Relaxed structures from a DFT study of gaseous TiF2(NH3); name: amminedifluorotitanium

They can include metastable forms and fragments. An ion may have rearranged or come apart. Learned potentials proposed many of the starting structures.

The neutral form of TiF2(NH3) (2 F, 3 H, 1 N and 1 Ti atoms, triplet), relaxed in ωB97X-D3(BJ):
7
pbc="F F F"
Ti -1.197 -0.488 0.168
F -1.526 -1.28 -1.461
F -1.717 0.004 1.863
N 0.858 0.337 -0.094
H 1.091 0.294 -1.082
H 0.917 1.309 0.194
H 1.574 -0.177 0.412

The cation of TiF2(NH3) (2 F, 3 H, 1 N and 1 Ti atoms, charge +1, doublet), relaxed in ωB97X-D3(BJ):
7
pbc="F F F"
Ti -1.109 -0.581 0.332
F -1.945 -0.639 -1.198
F -1.454 0.161 1.873
N 0.868 0.143 -0.177
H 0.873 0.508 -1.132
H 1.123 0.926 0.427
H 1.644 -0.518 -0.124

The anion of TiF2(NH3) (2 F, 3 H, 1 N and 1 Ti atoms, charge -1, doublet), relaxed in ωB97X-D3(BJ):
7
pbc="F F F"
Ti -1.007 -0.693 0.221
F -1.538 -1.688 -1.249
F -1.599 -0.466 1.962
N 0.793 0.549 -0.17
H 1.13 0.419 -1.128
H 0.631 1.556 -0.071
H 1.589 0.323 0.434
